Relaxed structures: NaLuSe2

Films of NaLuSe2 were cut with (10-10) or (11-20) faces. Each has the bulk's composition, and bare surfaces. Indices refer to the conventional cell of the ordered crystal (R-3m). On the cubic axes of the simpler crystal in which Na and Lu aren't told apart, (10-10) is of the type {211} and (11-20) is of the type {110}. The in-plane lattice was held at the bulk's, and all atoms relaxed.

NaLuSe2 (R-3m), relaxed in r2SCAN:
{"group": "R-3m", "cell": {"a": 4.047, "c": 20.756}, "sites": [["Lu", "3b", 0, 0, 0.5], ["Na", "3a", 0, 0, 0], ["Se", "6c", 0, 0, 0.2423]]}

NaLuSe2 (R-3m), relaxed in r2SCAN+SOC:
{"group": "R-3m", "cell": {"a": 4.044, "c": 20.754}, "sites": [["Lu", "3b", 0, 0, 0.5], ["Na", "3a", 0, 0, 0], ["Se", "6c", 0, 0, 0.2423]]}

The (10-10) surface of NaLuSe2 (R-3m), 10.4 Å film, relaxed in r2SCAN:
36
Lattice="20.7552 0 0 0 4.0469 0 0 0 22.2535" pbc="T T F"
Se 1.965 2.023 6.421
Se 12.092 2.023 6.456
Lu 17.341 2.023 6.733
Na 7.157 2.023 6.833
Se 18.871 0 7.317
Na 13.597 0 7.619
Lu 3.152 0 7.707
Se 8.776 0 7.755
Lu 10.478 2.023 8.536
Na 0.138 2.023 8.666
Se 4.957 2.023 8.714
Se 15.717 2.023 8.71
Na 6.924 0 9.919
Se 1.816 0 10.072
Se 11.942 0 10.054
Lu 17.347 0 10.075
Se 18.928 2.023 10.934
Lu 3.459 2.023 11.127
Na 13.837 2.023 11.127
Se 8.746 2.023 11.319
Se 5.102 0 12.182
Lu 10.326 0 12.179
Se 15.732 0 12.2
Na 20.75 0 12.334
Se 1.961 2.023 13.539
Se 11.957 2.023 13.543
Na 6.781 2.023 13.587
Lu 17.196 2.023 13.717
Lu 3.766 0 14.546
Se 18.898 0 14.499
Na 14.076 0 14.634
Se 8.802 0 14.937
Na 20.517 2.023 15.421
Lu 10.332 2.023 15.521
Se 4.953 2.023 15.832
Se 15.582 2.023 15.798

The (10-10) surface of NaLuSe2 (R-3m), 10.4 Å film, relaxed in PBEsol:
36
Lattice="20.6942 0 0 0 4.0069 0 0 0 22.2535" pbc="T T F"
Se 1.938 2.003 6.455
Se 12.004 2.003 6.512
Lu 17.264 2.003 6.766
Na 7.134 2.003 6.868
Se 18.8 0 7.363
Na 13.548 0 7.638
Lu 3.126 0 7.744
Se 8.755 0 7.797
Lu 10.43 2.003 8.617
Na 0.127 2.003 8.686
Se 4.924 2.003 8.729
Se 15.66 2.003 8.741
Na 6.895 0 9.922
Se 1.805 0 10.094
Se 11.906 0 10.084
Lu 17.301 0 10.061
Se 18.868 2.003 10.948
Lu 3.449 2.003 11.127
Na 13.796 2.003 11.127
Se 8.724 2.003 11.305
Se 5.093 0 12.16
Lu 10.292 0 12.192
Se 15.687 0 12.17
Na 0.003 0 12.331
Se 1.974 2.003 13.525
Se 11.933 2.003 13.512
Na 6.771 2.003 13.567
Lu 17.162 2.003 13.637
Lu 3.772 0 14.509
Se 18.837 0 14.456
Na 14.044 0 14.616
Se 8.793 0 14.891
Na 20.459 2.003 15.385
Lu 10.328 2.003 15.487
Se 15.589 2.003 15.742
Se 4.96 2.003 15.799

The (11-20) surface of NaLuSe2 (R-3m), 10.0 Å film, relaxed in r2SCAN:
20
Lattice="7.3023 -0.0154 0 -2.2287 6.6456 0 0 0 21.0138" pbc="T T F"
Se 1.563 1.603 6.369
Se 3.51 5.027 6.369
Na -1.114 3.323 6.476
Lu 3.651 -0.008 6.794
Lu 2.537 3.315 8.346
Na 0 0 8.354
Se 4.824 1.652 8.519
Se 0.25 4.978 8.519
Lu 3.651 -0.008 10.507
Se 1.461 1.721 10.507
Na -1.114 3.323 10.507
Se 3.613 4.909 10.507
Se 4.824 1.652 12.495
Se 0.25 4.978 12.495
Na 0 0 12.659
Lu 2.537 3.315 12.668
Lu 3.651 -0.008 14.22
Na -1.114 3.323 14.538
Se 1.563 1.603 14.645
Se 3.51 5.027 14.645

The (11-20) surface of NaLuSe2 (R-3m), 10.0 Å film, relaxed in PBEsol:
20
Lattice="7.2757 0 0 -2.2067 6.58 0 0 0 21.0138" pbc="T T F"
Se 1.564 1.601 6.399
Se 3.505 4.979 6.399
Na -1.103 3.29 6.498
Lu 3.638 0 6.828
Na 0 0 8.366
Lu 2.534 3.29 8.372
Se 4.807 1.645 8.544
Se 0.262 4.935 8.544
Lu 3.638 0 10.507
Se 1.458 1.714 10.507
Na -1.103 3.29 10.507
Se 3.611 4.866 10.507
Se 4.807 1.645 12.47
Se 0.262 4.935 12.47
Na 0 0 12.648
Lu 2.534 3.29 12.642
Lu 3.638 0 14.186
Na -1.103 3.29 14.516
Se 1.564 1.601 14.615
Se 3.505 4.979 14.615

The (11-20) surface of NaLuSe2 (R-3m), 10.0 Å film, relaxed in r2SCAN+SOC:
20
Lattice="7.3014 -0.014 0 -2.2271 6.6409 0 0 0 21.0138" pbc="T T F"
Se 1.565 1.602 6.371
Se 3.509 5.025 6.371
Na -1.114 3.32 6.476
Lu 3.651 -0.007 6.799
Lu 2.537 3.313 8.347
Na 0 0 8.355
Se 4.823 1.653 8.521
Se 0.251 4.974 8.521
Lu 3.651 -0.007 10.507
Se 1.462 1.721 10.507
Na -1.114 3.32 10.507
Se 3.612 4.906 10.507
Se 4.823 1.653 12.493
Se 0.251 4.974 12.493
Na 0 0 12.659
Lu 2.537 3.313 12.666
Lu 3.651 -0.007 14.215
Na -1.114 3.32 14.538
Se 1.565 1.602 14.643
Se 3.509 5.025 14.643
